Relaxed surfaces of Ba7Ru4Cl2O15 (R-3m)

Miller indices refer to the conventional cell with roughly a = 5.8 Å, c = 51.7 Å. A slab's termination, or an adsorbate's site, needn't be the most stable one. Unless it was free, the lattice is the bulk crystal's, which may come from another functional.

A (0001) slab (7 Ba, 2 Cl, 15 O and 4 Ru atoms, net moment 2 μB), relaxed in r2SCAN:
28
Lattice="5.8066 0 0 -2.9033 5.0287 0 0 0 30.7611" pbc="T T F"
Cl 0 0 7.924
Ba 2.903 1.676 8.814
O -1.4 2.544 10.649
O 1.4 2.544 10.649
O 0 4.969 10.649
Ba 0 0 11.042
Ru 0 3.352 11.603
Ba 2.903 1.676 12.958
O 0 1.831 13.018
O -1.318 4.113 13.018
O 1.318 4.113 13.018
Ru 0 3.352 14.313
Ba 0 0 15.381
O 2.903 0 15.381
O -1.452 2.514 15.381
O 1.452 2.514 15.381
Ru 2.903 1.676 16.449
O 1.586 0.915 17.743
O 4.221 0.915 17.743
O 2.903 3.198 17.743
Ba 0 3.352 17.803
Ru 2.903 1.676 19.158
Ba 0 0 19.719
O 2.903 0.06 20.112
O 1.503 2.485 20.112
O 4.303 2.485 20.112
Ba 0 3.352 21.947
Cl 0 0 22.837

A (10-11) slab (21 Ba, 6 Cl, 45 O and 12 Ru atoms, net moment 6 μB), relaxed in r2SCAN with the first 33 atoms held:
84
Lattice="5.8066 0 0 -2.9033 17.3787 0 0 0 30.3986" pbc="T T F"
Cl 2.903 7.931 12.184
O 0 5.19 12.386
Ba 2.903 4.789 12.488
O 0 0.485 12.905
Ba 2.903 0.485 12.905
Ba 0 13.56 13.322
O 2.903 13.159 13.424
Cl 0 10.418 13.627
Ba 0 7.204 13.938
O -1.584 15.602 14.043
O 1.584 15.602 14.043
Ba 0 3.059 14.34
O 2.903 3.012 14.498
Ru 2.903 16.963 14.677
Ru 2.903 14.265 14.938
O 1.506 5.441 14.983
O 4.301 5.441 14.983
O 1.452 0.728 15.408
O 4.355 0.728 15.408
O -1.506 13.393 15.833
O 1.506 13.393 15.833
Ru 2.903 4.569 15.878
Ru 2.903 1.871 16.139
O 2.903 15.822 16.318
Ba 0 15.775 16.476
O 1.584 3.232 16.772
O 4.222 3.232 16.772
Ba 0 11.63 16.877
Cl 0 8.416 17.189
O 2.903 5.675 17.391
Ba 0 5.274 17.493
Ba 0 0.97 17.91
O 2.903 0.97 17.91
O 2.903 0.253 8.128
Ba 2.903 17.267 8.247
O 0 12.828 8.295
Ba 2.903 12.992 8.443
Cl 2.903 9.848 8.839
O -1.381 15.205 9.003
O 1.381 15.205 9.003
Ba 2.903 6.812 9.3
O 0 2.521 9.471
Ba 2.903 2.558 9.507
Ru 0 16.511 9.661
Ru 0 13.846 9.803
O 1.427 5.013 9.965
O 4.379 5.013 9.965
O 1.453 0.24 10.484
O 4.353 0.24 10.484
O -1.419 12.934 10.69
O 1.419 12.934 10.69
Ru 0 4.108 10.812
Ru 0 1.427 11.171
O 0 15.326 11.305
Ba 2.903 15.281 11.512
O 1.335 2.801 11.741
O 4.471 2.801 11.741
Ba 2.903 11.183 11.83
Ba 2.903 14.056 18.258
Cl 2.903 10.909 18.497
O 0 13.598 18.479
Ba 2.903 7.684 18.959
O -1.323 16.041 19.112
O 1.323 16.041 19.112
O 0 3.448 19.393
Ba 2.903 3.509 19.383
Ru 2.903 0.05 19.754
O 1.421 5.952 20.043
O 4.386 5.952 20.043
Ru 0 14.696 20.034
O 1.395 1.14 20.433
O 4.412 1.14 20.433
O -1.446 13.805 20.863
O 1.447 13.805 20.863
Ru 0 2.409 20.989
Ru 0 5.083 20.963
O 0 16.218 21.33
Ba 2.903 16.19 21.293
Ba 2.903 11.963 21.449
O 1.313 3.707 21.675
O 4.493 3.707 21.675
Cl 2.903 8.944 21.938
Ba 2.903 5.76 22.366
O 0 6.077 22.469
